Relaxed surfaces of Hg3O2TlF3 (P63mc)

Miller indices refer to the conventional cell with roughly a = 7.0 Å, c = 6.9 Å. A slab's termination, or an adsorbate's site, needn't be the most stable one. Unless it was free, the lattice is the bulk crystal's, which may come from another functional.

A (0001) slab (24 F, 24 Hg, 16 O and 8 Tl atoms), relaxed in r2SCAN+rVV10 with the first 30 atoms held:
72
Lattice="7.0031 0 0 0 12.1297 0 0 0 28.2103" pbc="T T F"
O 0 4.043 11.892
O 3.502 10.108 11.892
Hg 0 2.049 12.429
Hg 1.727 5.041 12.429
Hg 5.276 5.041 12.429
Hg 3.502 8.113 12.429
Hg 1.774 11.105 12.429
Hg 5.229 11.105 12.429
Tl 3.502 2.022 12.592
Tl 0 8.086 12.592
O 0 0 12.853
O 3.502 6.065 12.853
F 1.534 3.158 14.105
F 5.469 3.158 14.105
F 0 5.814 14.105
F 1.968 9.223 14.105
F 5.035 9.223 14.105
F 3.502 11.879 14.105
O 3.502 2.022 15.345
O 0 8.086 15.345
Hg 1.774 1.024 15.882
Hg 5.229 1.024 15.882
Hg 3.502 4.016 15.882
Hg 1.727 7.089 15.882
Hg 5.276 7.089 15.882
Hg 0 10.081 15.882
Tl 0 4.043 16.045
Tl 3.502 10.108 16.045
O 0 0 16.305
O 3.502 6.065 16.305
F 1.723 5.188 8.011
O 0.156 8.425 8.02
F 3.471 9.039 7.983
F 4.075 11.893 8.011
O 0.455 0.415 8.341
O 3.946 2.659 8.279
Hg 0.295 10.472 8.339
Hg 2.22 1.526 8.434
Hg 5.667 1.477 8.517
Hg 1.908 7.41 8.848
Hg 5.482 7.579 8.83
Hg 3.837 4.579 9.03
Tl 0.077 4.18 9.324
O 3.845 6.576 9.597
Tl 3.479 10.506 9.598
F 5.584 9.891 10.091
F 1.54 9.422 10.34
F 2.116 3.434 10.388
F 0.311 6.325 10.444
F 2.543 0.257 10.489
F 5.266 1.163 10.906
F 6.959 6.357 17.476
F 3.412 12.121 17.451
F 2.109 2.867 17.705
F 4.999 2.939 17.706
F 1.543 9.28 17.689
F 5.554 8.98 17.88
O 0.128 4.203 18.948
Hg 0.081 2.173 19.343
Hg 1.942 5.047 19.285
Hg 5.359 5.098 19.309
Hg 1.746 11.224 19.327
O 6.999 0.108 19.368
Tl 0.353 7.923 19.361
Hg 5.268 11.131 19.453
Tl 3.641 1.719 19.59
O 3.645 6.141 19.641
Hg 3.671 8.188 19.553
O 3.446 10.204 19.738
F 2.055 3.05 20.59
F 5.174 3.096 20.621
F 5.739 9.056 20.625

A (11-20) slab (24 F, 24 Hg, 16 O and 8 Tl atoms), relaxed in r2SCAN+rVV10 with the first 28 atoms held:
72
Lattice="6.9051 0 0 0 12.1297 0 0 0 28.3595" pbc="T T F"
O 0.424 0 12.429
O 3.876 0 12.429
Hg 3.453 2.049 12.429
Tl 0.163 4.043 12.429
O 2.916 4.043 12.429
F 5.128 5.814 12.429
F 1.676 6.315 12.429
Tl 3.615 8.086 12.429
O 6.368 8.086 12.429
Hg 0 10.081 12.429
F 5.128 3.158 13.963
F 1.676 8.972 13.963
Hg 0 1.024 14.203
Hg 3.453 5.041 14.156
Hg 0 7.089 14.156
Hg 3.453 11.105 14.203
F 1.676 2.907 14.397
F 5.128 9.223 14.397
F 1.676 0.25 15.931
Tl 3.615 2.022 15.931
O 6.368 2.022 15.931
Hg 0 4.016 15.931
O 0.424 6.065 15.931
O 3.876 6.065 15.931
Hg 3.453 8.113 15.931
Tl 0.163 10.108 15.931
O 2.916 10.108 15.931
F 5.128 11.879 15.931
F 2.859 0.303 6.83
F 6.311 11.826 6.83
Hg 1.299 1.23 7.691
Hg 4.751 10.9 7.691
O 6.74 2.282 8.619
Tl 4.11 2.602 8.557
Tl 0.658 9.528 8.557
O 3.287 9.847 8.619
Hg 0.379 4.219 8.983
Hg 3.832 7.911 8.983
O 4.368 6.018 9.185
O 0.916 6.112 9.185
F 4.707 0.466 9.51
F 1.254 11.664 9.51
F 2.138 2.299 10.251
F 5.591 9.831 10.251
Hg 6.788 1.128 10.655
Hg 3.512 5.067 10.748
Hg 0.059 7.063 10.748
Hg 3.335 11.002 10.655
F 5.239 2.96 10.762
F 1.786 9.17 10.762
Hg 0.059 0.998 17.611
F 1.786 3.105 17.598
F 5.239 9.025 17.598
Hg 3.512 11.132 17.611
Hg 3.335 4.937 17.705
Hg 6.788 7.193 17.705
F 5.591 3.766 18.109
F 2.138 8.364 18.109
F 1.254 5.599 18.849
F 4.707 6.531 18.849
O 0.916 0.047 19.174
O 4.368 12.083 19.174
Hg 3.832 1.846 19.376
Hg 0.379 10.283 19.376
O 3.287 3.783 19.74
O 6.74 8.347 19.74
Tl 0.658 3.463 19.802
Tl 4.11 8.667 19.802
Hg 4.751 4.835 20.668
Hg 1.299 7.295 20.668
F 6.311 5.762 21.53
F 2.859 6.368 21.53

A (0001) slab (12 F, 12 Hg, 8 O and 4 Tl atoms), relaxed in r2SCAN+rVV10 with the first 14 atoms held:
36
Lattice="7.0031 0 0 -3.5015 6.0649 0 0 0 26.9706" pbc="T T F"
Hg 1.774 1.024 11.19
Hg 5.229 1.024 11.19
Hg 3.502 4.016 11.19
Tl 0 4.043 11.352
O 0 0 11.613
F 3.502 0.25 12.865
F 1.968 2.907 12.865
F 5.035 2.907 12.865
O 0 4.043 14.105
Hg 0 2.049 14.642
Hg -1.727 5.041 14.642
Hg 1.727 5.041 14.642
Tl 3.502 2.022 14.805
O 0 0 15.066
O 0 4.043 6.917
Hg 0 2.057 7.64
Hg -1.72 5.036 7.64
Hg 1.72 5.036 7.64
O 0 0 8.148
Tl 3.502 2.022 8.133
F -1.571 3.136 9.291
F 1.571 3.136 9.291
F 0 5.857 9.291
O 3.502 2.022 10.628
F -1.409 3.23 16.491
F 1.409 3.23 16.491
F 0 5.671 16.491
O 3.502 2.022 17.741
Tl 0 4.043 18.027
Hg 1.759 1.016 18.201
Hg 5.244 1.016 18.201
Hg 3.502 4.033 18.201
O 0 0 18.54
F -1.462 3.199 19.34
F 1.462 3.199 19.34
F 0 5.731 19.34
